Relaxed structures from a DFT study of Ta(NtBu)(NEt2)3 adsorbed on hydroxylated anatase TiO2(001), with 4.7 terminal OH per nm²

They can include metastable forms and reference structures, such as a clean host or a free molecule. Learned potentials proposed many of the starting structures, and made any amorphous part.

A slab (C16H63N4O156TaTi72), relaxed in r2SCAN+rVV10 with the first 126 atoms held:
312
Lattice="16.0162 0 0 0 16.0162 0 0 0 36" pbc="T T F"
H 9.958 5.551 5
H 1.95 13.559 5
H 14.754 0.463 5.51
H 6.746 8.471 5.51
H 10.25 1.409 5.616
H 2.242 9.417 5.616
O 10.219 4.954 5.709
H 6.497 6.484 5.725
O 2.211 12.962 5.709
H 14.505 14.492 5.725
H 12.298 1.502 5.768
O 13.131 2.053 5.821
H 9.249 3.735 5.76
O 5.84 5.739 5.788
O 7.384 7.803 5.818
H 4.29 9.51 5.768
O 5.123 10.061 5.821
H 1.241 11.743 5.76
O 13.848 13.747 5.788
O 15.392 15.811 5.818
O 10.915 0.749 5.883
O 8.667 2.93 5.881
O 2.907 8.757 5.883
O 0.658 10.938 5.881
O 6.492 1.167 6.598
O 1.571 1.506 6.622
O 3.839 3.863 6.621
O 14.852 4.218 6.598
O 1.2 6.479 6.627
O 14.5 9.176 6.598
O 9.579 9.515 6.622
O 11.848 11.871 6.621
O 6.844 12.226 6.598
O 9.208 14.487 6.627
O 12.167 6.858 6.658
O 4.159 14.866 6.658
Ti 13.693 2.987 7.22
Ti 5.073 5.052 7.205
Ti 11.011 5.653 7.233
Ti 5.685 10.995 7.22
Ti 13.081 13.06 7.205
Ti 3.003 13.661 7.233
Ti 0.365 0.361 7.269
Ti 7.715 2.343 7.252
Ti 2.356 7.69 7.28
Ti 8.373 8.369 7.269
Ti 15.723 10.351 7.252
Ti 10.364 15.698 7.28
Ti 5.368 0.027 7.417
Ti 2.706 2.705 7.414
Ti 0.011 5.345 7.405
Ti 13.376 8.035 7.417
Ti 10.714 10.713 7.414
Ti 8.019 13.353 7.405
O 12.133 4.129 7.643
O 9.47 6.822 7.65
O 4.125 12.137 7.643
O 1.462 14.83 7.65
O 6.531 3.824 7.693
O 3.888 6.589 7.657
O 14.539 11.832 7.693
O 11.896 14.597 7.657
O 9.057 1.023 7.778
O 4.028 1.355 7.785
O 14.994 1.624 7.752
O 1.326 3.99 7.78
O 14.694 6.686 7.775
O 1.049 9.031 7.778
O 12.036 9.363 7.785
O 6.986 9.632 7.752
O 9.335 11.998 7.78
O 6.686 14.694 7.775
O 0.06 0.046 9.237
O 10.711 0.019 9.233
O 8.052 2.701 9.218
O 13.377 2.707 9.204
O 5.367 5.364 9.187
O 10.733 5.395 9.197
O 2.703 8.027 9.233
O 8.069 8.054 9.237
O 0.044 10.709 9.218
O 5.369 10.715 9.204
O 2.725 13.403 9.197
O 13.375 13.373 9.187
O 5.392 0.047 9.333
O 2.711 2.708 9.337
O 0.035 5.372 9.328
O 13.4 8.055 9.333
O 10.719 10.716 9.337
O 8.043 13.38 9.328
Ti 6.707 4.029 9.633
Ti 12.032 4.013 9.639
Ti 4.057 6.707 9.639
Ti 9.362 6.693 9.65
Ti 4.024 12.021 9.639
Ti 14.715 12.037 9.633
Ti 1.354 14.701 9.65
Ti 12.065 14.715 9.639
Ti 4.034 1.363 9.728
Ti 9.363 1.35 9.663
Ti 14.718 1.375 9.658
Ti 1.37 4.038 9.727
Ti 14.708 6.693 9.728
Ti 1.355 9.358 9.663
Ti 6.71 9.383 9.658
Ti 12.042 9.371 9.728
Ti 9.378 12.046 9.727
Ti 6.7 14.701 9.728
O 2.705 0.021 10.096
O 8.034 0.018 10.125
O 13.389 0.027 10.058
O 0.03 2.708 10.119
O 5.373 2.7 10.103
O 10.705 2.7 10.059
O 2.707 5.369 10.093
O 8.041 5.367 10.06
O 13.372 5.361 10.093
O 0.026 8.026 10.125
O 5.381 8.035 10.058
O 10.713 8.029 10.096
O 2.697 10.708 10.059
O 8.038 10.716 10.119
O 13.381 10.708 10.103
O 0.033 13.375 10.06
O 5.364 13.369 10.093
O 10.715 13.377 10.093
O 12.05 4.021 11.609
O 9.361 6.701 11.635
O 4.055 12.019 11.598
O 1.351 14.703 11.637
O 4.032 1.365 11.69
O 9.364 1.383 11.692
O 14.707 1.353 11.653
O 1.373 4.018 11.67
O 6.71 4.04 11.682
O 4.059 6.692 11.671
O 14.71 6.696 11.697
O 1.374 9.376 11.694
O 6.696 9.364 11.659
O 12.049 9.368 11.688
O 9.371 12.037 11.665
O 14.735 12.027 11.679
O 6.694 14.708 11.7
O 12.049 14.716 11.675
Ti 2.681 0.016 12.034
Ti 0.027 2.671 12.043
Ti 13.373 5.353 12.027
Ti 10.7 8.025 12.026
Ti 8.028 10.697 12.039
Ti 5.36 13.365 12.031
Ti 13.389 0.005 12.116
Ti 8.051 0.06 12.125
Ti 5.379 2.713 12.131
Ti 10.729 2.695 12.077
Ti 8.033 5.35 12.092
Ti 2.71 5.361 12.097
Ti 5.357 8.024 12.1
Ti 0.052 8.061 12.126
Ti 2.717 10.718 12.072
Ti 13.401 10.721 12.125
Ti 0.006 13.377 12.107
Ti 10.723 13.38 12.088
O 1.347 1.34 12.439
O 14.708 4.02 12.429
O 12.032 6.689 12.417
O 9.385 9.381 12.429
O 6.699 12.03 12.438
O 4.017 14.687 12.423
O 12.035 1.36 12.521
O 4.049 4.044 12.55
O 9.393 4.069 12.505
O 1.366 6.702 12.533
O 4.046 9.35 12.538
O 1.396 12.053 12.5
O 12.067 12.061 12.537
O 9.366 14.715 12.525
O 14.705 14.687 12.544
O 6.702 1.359 12.584
O 6.742 6.732 12.551
O 14.717 9.36 12.58
O 2.698 0.017 13.977
O 0.025 2.688 13.999
O 10.975 2.989 13.98
O 2.39 5.069 13.99
O 13.349 5.342 13.975
O 10.704 8.028 13.974
O 8.044 10.702 13.996
O 3.049 11.041 13.951
O 10.389 13.068 13.973
O 5.324 13.326 13.981
O 13.53 0.207 14.061
O 5.19 2.546 14.084
O 8.173 5.472 14.093
O 15.961 7.906 14.122
O 5.465 8.119 14.113
O 13.208 10.559 14.076
O 0.204 13.481 14.082
O 7.95 15.914 14.12
Ti 14.707 4.023 14.343
Ti 12.053 6.707 14.336
Ti 9.387 9.379 14.344
Ti 4.036 14.71 14.346
Ti 1.349 1.336 14.38
Ti 6.687 12.023 14.356
Ti 1.724 12.372 14.447
Ti 12.353 1.691 14.487
Ti 3.682 3.7 14.527
Ti 9.715 4.37 14.463
Ti 1.038 6.364 14.485
Ti 7.001 7.013 14.503
Ti 4.336 9.693 14.503
Ti 11.714 11.735 14.505
Ti 9.039 14.369 14.466
Ti 6.393 1.067 14.566
Ti 14.407 9.077 14.559
Ti 15.003 14.998 14.588
O 13.552 2.871 15.144
O 15.838 5.212 15.137
O 10.862 5.569 15.133
O 13.211 7.852 15.132
O 8.204 8.173 15.095
O 7.822 13.222 15.128
O 5.207 15.845 15.136
O 0.23 0.189 15.211
O 2.518 2.482 15.175
O 10.543 10.502 15.159
O 5.574 10.829 15.163
O 2.853 13.577 15.156
O 1.204 11.252 15.824
H 10.892 0.259 15.923
O 11.426 1.105 15.899
O 9.142 3.364 15.907
O 4.24 4.652 15.925
O 2.109 6.902 15.894
H 2.82 8.294 15.944
O 3.304 9.169 15.866
O 12.298 12.724 15.859
H 13.119 13.345 15.89
O 14.264 14.268 15.939
O 10.149 14.892 15.857
O 7.072 1.811 16.01
H 7.81 2.476 16.04
H 5.045 5.239 15.993
O 6.311 6.175 16.013
O 15.086 9.826 16.009
H 15.88 10.429 15.989
H 1.874 10.556 15.997
H 10.847 14.226 16.016
H 2.782 6.236 16.129
H 9.804 2.699 16.168
H 6.945 5.746 16.599
H 14.644 1.505 16.95
H 1.197 14.615 17.193
H 0.447 2.714 17.43
H 14.983 13.709 17.424
H 13.313 0.64 17.649
H 1.355 1.207 17.601
H 12.664 2.944 17.641
H 14.554 11.455 17.741
C 14.101 1.364 17.89
H 0.778 12.203 17.882
H 12.218 15.015 17.989
H 9.984 0.057 18.11
C 0.975 2.075 18.142
H 2.479 13.934 18.192
C 1.43 14.233 18.189
C 13.456 2.669 18.337
H 13.238 12.485 18.274
H 14.175 3.489 18.361
N 15.13 13.376 18.401
H 1.828 2.646 18.515
C 14.253 12.165 18.517
C 0.56 13.045 18.544
H 11.085 13.97 18.791
N 14.998 0.77 18.888
C 11.618 14.921 18.909
H 1.31 15.047 18.908
C 10.627 0.056 18.989
H 11.147 1.014 19.043
C 0.083 1.643 19.298
H 13.026 2.562 19.336
H 0.731 12.735 19.575
Ta 14.442 15.057 19.632
H 15.699 2.529 19.807
H 13.572 10.702 19.913
C 14.299 11.515 19.884
H 9.987 15.978 19.868
H 0.673 1.098 20.037
H 15.278 11.086 20.101
N 12.535 14.829 20.053
H 14.051 12.225 20.677
H 10.126 13.476 20.762
H 11.559 12.499 21.103
N 15.31 14.867 21.155
C 11.886 14.628 21.349
C 11.002 13.388 21.406
H 1.814 13.996 21.459
H 11.291 15.512 21.611
H 1.797 15.76 21.6
H 12.68 14.551 22.091
C 1.527 14.829 22.102
H 10.646 13.237 22.426
C 0.022 14.79 22.392
H 15.961 12.624 22.481
H 15.878 0.903 22.757
H 2.098 14.761 23.03
C 15.685 13.478 23.102
H 14.613 13.427 23.298
C 15.644 15.984 23.268
H 14.573 15.965 23.474
H 0.2 13.401 24.053
H 0.167 15.959 24.217

A slab (C16H63N4O156TaTi72), relaxed in r2SCAN+rVV10 with the first 126 atoms held:
312
Lattice="16.0162 0 0 0 16.0162 0 0 0 36" pbc="T T F"
H 9.958 5.551 5
H 1.95 13.559 5
H 14.754 0.463 5.51
H 6.746 8.471 5.51
H 10.25 1.409 5.616
H 2.242 9.417 5.616
O 10.219 4.954 5.709
H 6.497 6.484 5.725
O 2.211 12.962 5.709
H 14.505 14.492 5.725
H 12.298 1.502 5.768
O 13.131 2.053 5.821
H 9.249 3.735 5.76
O 5.84 5.739 5.788
O 7.384 7.803 5.818
H 4.29 9.51 5.768
O 5.123 10.061 5.821
H 1.241 11.743 5.76
O 13.848 13.747 5.788
O 15.392 15.811 5.818
O 10.915 0.749 5.883
O 8.667 2.93 5.881
O 2.907 8.757 5.883
O 0.658 10.938 5.881
O 6.492 1.167 6.598
O 1.571 1.506 6.622
O 3.839 3.863 6.621
O 14.852 4.218 6.598
O 1.2 6.479 6.627
O 14.5 9.176 6.598
O 9.579 9.515 6.622
O 11.848 11.871 6.621
O 6.844 12.226 6.598
O 9.208 14.487 6.627
O 12.167 6.858 6.658
O 4.159 14.866 6.658
Ti 13.693 2.987 7.22
Ti 5.073 5.052 7.205
Ti 11.011 5.653 7.233
Ti 5.685 10.995 7.22
Ti 13.081 13.06 7.205
Ti 3.003 13.661 7.233
Ti 0.365 0.361 7.269
Ti 7.715 2.343 7.252
Ti 2.356 7.69 7.28
Ti 8.373 8.369 7.269
Ti 15.723 10.351 7.252
Ti 10.364 15.698 7.28
Ti 5.368 0.027 7.417
Ti 2.706 2.705 7.414
Ti 0.011 5.345 7.405
Ti 13.376 8.035 7.417
Ti 10.714 10.713 7.414
Ti 8.019 13.353 7.405
O 12.133 4.129 7.643
O 9.47 6.822 7.65
O 4.125 12.137 7.643
O 1.462 14.83 7.65
O 6.531 3.824 7.693
O 3.888 6.589 7.657
O 14.539 11.832 7.693
O 11.896 14.597 7.657
O 9.057 1.023 7.778
O 4.028 1.355 7.785
O 14.994 1.624 7.752
O 1.326 3.99 7.78
O 14.694 6.686 7.775
O 1.049 9.031 7.778
O 12.036 9.363 7.785
O 6.986 9.632 7.752
O 9.335 11.998 7.78
O 6.686 14.694 7.775
O 0.06 0.046 9.237
O 10.711 0.019 9.233
O 8.052 2.701 9.218
O 13.377 2.707 9.204
O 5.367 5.364 9.187
O 10.733 5.395 9.197
O 2.703 8.027 9.233
O 8.069 8.054 9.237
O 0.044 10.709 9.218
O 5.369 10.715 9.204
O 2.725 13.403 9.197
O 13.375 13.373 9.187
O 5.392 0.047 9.333
O 2.711 2.708 9.337
O 0.035 5.372 9.328
O 13.4 8.055 9.333
O 10.719 10.716 9.337
O 8.043 13.38 9.328
Ti 6.707 4.029 9.633
Ti 12.032 4.013 9.639
Ti 4.057 6.707 9.639
Ti 9.362 6.693 9.65
Ti 4.024 12.021 9.639
Ti 14.715 12.037 9.633
Ti 1.354 14.701 9.65
Ti 12.065 14.715 9.639
Ti 4.034 1.363 9.728
Ti 9.363 1.35 9.663
Ti 14.718 1.375 9.658
Ti 1.37 4.038 9.727
Ti 14.708 6.693 9.728
Ti 1.355 9.358 9.663
Ti 6.71 9.383 9.658
Ti 12.042 9.371 9.728
Ti 9.378 12.046 9.727
Ti 6.7 14.701 9.728
O 2.705 0.021 10.096
O 8.034 0.018 10.125
O 13.389 0.027 10.058
O 0.03 2.708 10.119
O 5.373 2.7 10.103
O 10.705 2.7 10.059
O 2.707 5.369 10.093
O 8.041 5.367 10.06
O 13.372 5.361 10.093
O 0.026 8.026 10.125
O 5.381 8.035 10.058
O 10.713 8.029 10.096
O 2.697 10.708 10.059
O 8.038 10.716 10.119
O 13.381 10.708 10.103
O 0.033 13.375 10.06
O 5.364 13.369 10.093
O 10.715 13.377 10.093
O 12.048 4.02 11.611
O 9.364 6.699 11.635
O 4.053 12.018 11.604
O 1.352 14.704 11.636
O 4.034 1.365 11.689
O 9.367 1.381 11.693
O 14.707 1.353 11.653
O 1.371 4.021 11.67
O 6.711 4.04 11.682
O 4.059 6.694 11.672
O 14.713 6.692 11.698
O 1.377 9.374 11.693
O 6.696 9.364 11.659
O 12.051 9.364 11.685
O 9.373 12.037 11.668
O 14.737 12.025 11.679
O 6.693 14.709 11.698
O 12.046 14.719 11.676
Ti 2.683 0.016 12.031
Ti 0.024 2.674 12.042
Ti 13.374 5.351 12.027
Ti 10.702 8.023 12.026
Ti 8.031 10.695 12.038
Ti 5.361 13.362 12.028
Ti 13.388 0.008 12.119
Ti 8.049 0.06 12.123
Ti 5.378 2.715 12.13
Ti 10.732 2.691 12.083
Ti 8.036 5.349 12.093
Ti 2.711 5.363 12.096
Ti 5.356 8.027 12.103
Ti 0.054 8.06 12.123
Ti 2.712 10.719 12.08
Ti 13.406 10.716 12.12
Ti 0.011 13.374 12.105
Ti 10.725 13.382 12.09
O 1.35 1.344 12.433
O 14.705 4.017 12.431
O 12.037 6.69 12.418
O 9.386 9.379 12.428
O 6.701 12.029 12.435
O 4.02 14.687 12.418
O 12.039 1.365 12.531
O 4.048 4.046 12.549
O 9.396 4.067 12.509
O 1.37 6.704 12.533
O 6.744 6.732 12.55
O 4.049 9.356 12.546
O 1.395 12.051 12.505
O 12.065 12.054 12.529
O 9.36 14.711 12.523
O 14.703 14.684 12.54
O 6.702 1.361 12.582
O 14.723 9.359 12.575
O 2.704 0.02 13.973
O 0.028 2.694 13.996
O 10.962 2.972 13.997
O 2.391 5.07 13.99
O 13.346 5.336 13.975
O 10.707 8.028 13.975
O 8.042 10.697 13.995
O 3.013 11.016 13.973
O 10.412 13.09 13.983
O 5.33 13.329 13.979
O 13.535 0.21 14.062
O 5.186 2.546 14.083
O 8.175 5.473 14.092
O 15.966 7.91 14.122
O 5.467 8.117 14.114
O 13.199 10.539 14.062
O 0.215 13.492 14.071
O 7.947 15.915 14.118
Ti 14.707 4.023 14.348
Ti 12.057 6.709 14.336
Ti 9.386 9.375 14.343
Ti 4.044 14.709 14.339
Ti 1.355 1.343 14.368
Ti 6.69 12.021 14.353
Ti 12.359 1.693 14.508
Ti 3.682 3.704 14.527
Ti 9.716 4.372 14.467
Ti 1.041 6.368 14.485
Ti 7 7.013 14.501
Ti 4.333 9.69 14.517
Ti 11.717 11.722 14.489
Ti 1.718 12.376 14.468
Ti 9.038 14.376 14.464
Ti 6.393 1.071 14.562
Ti 14.413 9.077 14.559
Ti 15.012 14.999 14.575
O 15.836 5.218 15.132
O 10.866 5.568 15.132
O 13.22 7.845 15.133
O 8.205 8.171 15.096
O 7.829 13.22 15.123
O 5.209 15.847 15.134
O 0.23 0.202 15.196
O 2.514 2.489 15.179
O 13.558 2.874 15.167
O 10.538 10.505 15.157
O 5.57 10.836 15.16
O 2.861 13.579 15.154
O 12.36 12.675 15.84
H 13.174 13.299 15.838
O 11.471 1.101 15.939
O 9.123 3.399 15.929
O 4.242 4.657 15.922
O 2.108 6.901 15.897
O 3.348 9.149 15.899
O 1.176 11.328 15.889
O 14.296 14.26 15.929
O 10.132 14.927 15.86
H 10.892 0.284 15.955
O 7.073 1.818 16.004
H 7.807 2.487 16.039
H 5.048 5.244 15.991
O 6.318 6.164 16.01
H 2.836 8.29 15.967
O 15.075 9.842 16.003
H 15.836 10.481 16.027
H 10.847 14.28 15.998
H 2.78 6.235 16.131
H 1.836 10.642 16.107
H 9.792 2.761 16.231
H 6.956 5.708 16.571
H 2.62 15.863 16.596
H 0.274 2.905 16.92
H 14.114 1.619 17.18
H 15.548 0.675 17.44
H 0.519 14.941 17.4
H 14.045 14.024 17.608
C 2.416 15.92 17.664
H 1.798 13.856 17.836
H 2.046 0.907 17.885
C 14.956 1.494 17.868
C 15.805 2.757 17.887
H 15.538 12.137 17.868
H 11.724 13.776 17.915
H 12.359 15.426 17.896
H 15.204 3.646 18.089
C 1.403 14.856 18.052
H 12.703 3.032 18.18
H 3.367 15.784 18.181
H 13.042 12.008 18.27
C 12.298 14.509 18.488
H 0.571 2.692 18.647
N 13.695 13.975 18.592
H 11.807 1.671 18.847
C 15.114 11.961 18.86
H 15.089 10.882 19.016
C 13.713 12.528 18.96
C 12.437 2.524 19.109
N 14.459 1.073 19.185
H 3.328 13.347 19.381
N 0.967 14.924 19.453
H 15.782 12.401 19.605
H 10.618 15.151 19.631
H 11.849 3.217 19.713
Ta 15.068 15.297 19.693
C 11.625 14.774 19.817
C 13.668 2.076 19.89
H 13.32 12.431 19.973
H 14.293 2.949 20.119
C 2.779 13.431 20.32
H 2.751 15.582 20.347
H 2.089 12.587 20.386
H 11.536 13.868 20.417
C 2.035 14.756 20.436
H 12.167 15.52 20.403
H 13.368 1.643 20.845
H 3.503 13.344 21.132
H 1.58 14.84 21.422
N 14.731 15.081 21.413
H 12.78 13.562 22.468
H 14.346 12.75 22.642
H 12.614 0.055 22.745
C 14.446 14.908 22.812
C 13.726 13.569 23.011
H 14.058 0.997 23.157
C 13.554 0.039 23.299
H 0.377 14.077 23.284
H 0.284 15.84 23.44
C 15.759 14.907 23.602
H 13.519 13.398 24.069
H 13.325 15.939 24.36
H 15.562 14.799 24.671

A slab (H24O156Ti72), relaxed in r2SCAN+rVV10 with the first 126 atoms held:
252
Lattice="16.0162 0 0 0 16.0162 0 0 0 29" pbc="T T F"
H 9.958 5.551 5
H 1.95 13.559 5
H 14.754 0.463 5.51
H 6.746 8.471 5.51
H 10.25 1.409 5.616
H 2.242 9.417 5.616
O 10.219 4.954 5.709
H 6.497 6.484 5.725
O 2.211 12.962 5.709
H 14.505 14.492 5.725
H 12.298 1.502 5.768
O 13.131 2.053 5.821
H 9.249 3.735 5.76
O 5.84 5.739 5.788
O 7.384 7.803 5.818
H 4.29 9.51 5.768
O 5.123 10.061 5.821
H 1.241 11.743 5.76
O 13.848 13.747 5.788
O 15.392 15.811 5.818
O 10.915 0.749 5.883
O 8.667 2.93 5.881
O 2.907 8.757 5.883
O 0.658 10.938 5.881
O 6.492 1.167 6.598
O 1.571 1.506 6.622
O 3.839 3.863 6.621
O 14.852 4.218 6.598
O 1.2 6.479 6.627
O 14.5 9.176 6.598
O 9.579 9.515 6.622
O 11.848 11.871 6.621
O 6.844 12.226 6.598
O 9.208 14.487 6.627
O 12.167 6.858 6.658
O 4.159 14.866 6.658
Ti 13.693 2.987 7.22
Ti 5.073 5.052 7.205
Ti 11.011 5.653 7.233
Ti 5.685 10.995 7.22
Ti 13.081 13.06 7.205
Ti 3.003 13.661 7.233
Ti 0.365 0.361 7.269
Ti 7.715 2.343 7.252
Ti 2.356 7.69 7.28
Ti 8.373 8.369 7.269
Ti 15.723 10.351 7.252
Ti 10.364 15.698 7.28
Ti 5.368 0.027 7.417
Ti 2.706 2.705 7.414
Ti 0.011 5.345 7.405
Ti 13.376 8.035 7.417
Ti 10.714 10.713 7.414
Ti 8.019 13.353 7.405
O 12.133 4.129 7.643
O 9.47 6.822 7.65
O 4.125 12.137 7.643
O 1.462 14.83 7.65
O 6.531 3.824 7.693
O 3.888 6.589 7.657
O 14.539 11.832 7.693
O 11.896 14.597 7.657
O 9.057 1.023 7.778
O 4.028 1.355 7.785
O 14.994 1.624 7.752
O 1.326 3.99 7.78
O 14.694 6.686 7.775
O 1.049 9.031 7.778
O 12.036 9.363 7.785
O 6.986 9.632 7.752
O 9.335 11.998 7.78
O 6.686 14.694 7.775
O 0.06 0.046 9.237
O 10.711 0.019 9.233
O 8.052 2.701 9.218
O 13.377 2.707 9.204
O 5.367 5.364 9.187
O 10.733 5.395 9.197
O 2.703 8.027 9.233
O 8.069 8.054 9.237
O 0.044 10.709 9.218
O 5.369 10.715 9.204
O 2.725 13.403 9.197
O 13.375 13.373 9.187
O 5.392 0.047 9.333
O 2.711 2.708 9.337
O 0.035 5.372 9.328
O 13.4 8.055 9.333
O 10.719 10.716 9.337
O 8.043 13.38 9.328
Ti 6.707 4.029 9.633
Ti 12.032 4.013 9.639
Ti 4.057 6.707 9.639
Ti 9.362 6.693 9.65
Ti 4.024 12.021 9.639
Ti 14.715 12.037 9.633
Ti 1.354 14.701 9.65
Ti 12.065 14.715 9.639
Ti 4.034 1.363 9.728
Ti 9.363 1.35 9.663
Ti 14.718 1.375 9.658
Ti 1.37 4.038 9.727
Ti 14.708 6.693 9.728
Ti 1.355 9.358 9.663
Ti 6.71 9.383 9.658
Ti 12.042 9.371 9.728
Ti 9.378 12.046 9.727
Ti 6.7 14.701 9.728
O 2.705 0.021 10.096
O 8.034 0.018 10.125
O 13.389 0.027 10.058
O 0.03 2.708 10.119
O 5.373 2.7 10.103
O 10.705 2.7 10.059
O 2.707 5.369 10.093
O 8.041 5.367 10.06
O 13.372 5.361 10.093
O 0.026 8.026 10.125
O 5.381 8.035 10.058
O 10.713 8.029 10.096
O 2.697 10.708 10.059
O 8.038 10.716 10.119
O 13.381 10.708 10.103
O 0.033 13.375 10.06
O 5.364 13.369 10.093
O 10.715 13.377 10.093
O 12.052 4.017 11.607
O 9.364 6.696 11.636
O 4.043 12.025 11.608
O 1.356 14.704 11.636
O 4.04 1.359 11.687
O 9.378 1.375 11.694
O 14.705 1.355 11.657
O 1.363 4.031 11.67
O 6.714 4.037 11.68
O 4.055 6.7 11.672
O 14.709 6.694 11.699
O 1.37 9.383 11.694
O 6.697 9.363 11.656
O 12.049 9.367 11.687
O 9.371 12.039 11.67
O 14.722 12.045 11.68
O 6.701 14.702 11.699
O 12.063 14.708 11.672
Ti 2.693 0.011 12.028
Ti 0.019 2.685 12.039
Ti 13.372 5.353 12.03
Ti 10.701 8.019 12.028
Ti 8.027 10.693 12.039
Ti 5.364 13.361 12.03
Ti 13.367 0.017 12.106
Ti 8.057 0.055 12.126
Ti 5.386 2.711 12.127
Ti 10.726 2.703 12.083
Ti 2.71 5.37 12.096
Ti 8.031 5.35 12.096
Ti 5.359 8.026 12.106
Ti 0.049 8.063 12.126
Ti 2.717 10.71 12.084
Ti 13.393 10.719 12.127
Ti 0.023 13.358 12.095
Ti 10.717 13.378 12.096
O 1.377 1.371 12.425
O 14.706 4.019 12.435
O 12.039 6.69 12.421
O 9.386 9.379 12.425
O 6.698 12.028 12.435
O 4.031 14.698 12.421
O 12.055 1.357 12.537
O 4.052 4.05 12.541
O 9.396 4.06 12.507
O 1.369 6.71 12.53
O 6.74 6.725 12.548
O 4.046 9.366 12.537
O 1.389 12.069 12.506
O 12.06 12.058 12.541
O 9.378 14.718 12.53
O 14.748 14.734 12.547
O 6.713 1.362 12.576
O 14.72 9.37 12.576
O 2.681 0.004 13.972
O 0.013 2.669 13.993
O 10.984 2.985 13.982
O 2.397 5.077 13.99
O 13.323 5.309 13.98
O 10.689 8.011 13.973
O 8.021 10.676 13.993
O 2.97 10.988 13.985
O 10.402 13.082 13.988
O 5.315 13.318 13.979
O 13.472 0.111 14.097
O 5.18 2.534 14.068
O 8.157 5.453 14.091
O 15.944 7.892 14.113
O 5.467 8.122 14.095
O 13.188 10.542 14.068
O 0.15 13.463 14.09
O 7.936 15.9 14.113
Ti 1.365 1.352 14.339
Ti 12.043 6.694 14.344
Ti 9.373 9.36 14.34
Ti 4.036 14.703 14.344
Ti 14.686 4.003 14.356
Ti 6.678 12.011 14.356
Ti 12.331 1.671 14.521
Ti 3.692 3.707 14.509
Ti 9.705 4.356 14.477
Ti 1.026 6.358 14.482
Ti 6.992 6.997 14.515
Ti 4.323 9.679 14.522
Ti 11.699 11.716 14.509
Ti 1.697 12.365 14.476
Ti 9.034 14.366 14.482
Ti 14.999 15.005 14.513
Ti 6.391 1.062 14.557
Ti 14.399 9.07 14.557
O 0.183 0.142 15.098
O 2.511 2.48 15.145
O 15.829 5.195 15.118
O 10.843 5.561 15.139
O 13.203 7.834 15.126
O 8.192 8.15 15.099
O 10.519 10.488 15.145
O 7.821 13.204 15.119
O 2.836 13.569 15.138
O 5.196 15.842 15.126
O 13.561 2.822 15.161
O 5.552 10.832 15.16
O 11.375 1.113 15.908
O 9.149 3.336 15.908
O 4.279 4.629 15.9
O 2.068 6.908 15.902
O 3.375 9.115 15.911
O 1.134 11.354 15.912
O 12.283 12.642 15.898
O 10.08 14.915 15.898
H 10.832 0.274 15.975
O 7.066 1.815 15.989
H 7.814 2.469 16.042
H 5.077 5.221 16.014
O 6.284 6.216 16.04
H 2.827 8.279 15.978
O 15.072 9.824 15.99
H 15.818 10.48 16.042
H 13.083 13.231 16.009
O 14.297 14.214 16.036
H 9.816 2.685 16.193
H 2.723 6.244 16.179
H 1.8 10.708 16.206
H 10.738 14.251 16.171
H 6.861 6.035 16.79
H 14.887 13.997 16.767

The free adsorbate (C16H39N4Ta), relaxed in r2SCAN+rVV10:
60
C16H39N4Ta
Ta -0.055 0.098 0.097
C 0.884 -3.635 -0.986
C 1.752 -2.376 -0.866
C 2.848 -2.605 0.184
C 2.396 -2.071 -2.224
N 0.938 -1.265 -0.467
H 0.42 -3.872 -0.027
H 1.485 -4.492 -1.3
H 0.091 -3.479 -1.72
H 3.495 -3.438 -0.102
H 2.401 -2.828 1.154
H 3.459 -1.707 0.288
H 3.032 -1.187 -2.152
H 1.623 -1.876 -2.97
H 3.007 -2.911 -2.564
C 2.622 3.192 -1.124
C 1.826 1.963 -1.549
N 0.601 1.76 -0.784
C -0.353 2.863 -0.839
C -0.856 3.189 -2.241
H 2.842 3.159 -0.055
H 2.087 4.12 -1.331
H 3.568 3.231 -1.668
H 2.436 1.07 -1.417
H 1.604 2.032 -2.624
H 0.069 3.765 -0.374
H -1.22 2.597 -0.217
H -0.054 3.567 -2.876
H -1.634 3.953 -2.199
H -1.27 2.294 -2.709
C -3.933 1.244 -0.552
C -2.999 0.405 0.315
N -1.945 -0.283 -0.425
C -2.408 -1.338 -1.319
C -2.909 -2.581 -0.593
H -4.644 1.79 0.072
H -4.509 0.624 -1.24
H -3.367 1.964 -1.146
H -3.59 -0.311 0.905
H -2.525 1.058 1.059
H -3.195 -0.955 -1.982
H -1.571 -1.612 -1.964
H -3.779 -2.367 0.03
H -3.2 -3.352 -1.311
H -2.121 -2.984 0.046
C -0.225 -2.073 2.787
C 0.449 -0.741 3.071
N 0.09 0.277 2.09
C 0.061 1.626 2.641
C 1.433 2.16 3.039
H 0.072 -2.823 3.523
H 0.053 -2.436 1.796
H -1.312 -1.965 2.814
H 1.538 -0.885 3.117
H 0.142 -0.389 4.066
H -0.377 2.308 1.902
H -0.612 1.65 3.512
H 1.36 3.181 3.42
H 1.885 1.542 3.816
H 2.098 2.158 2.172
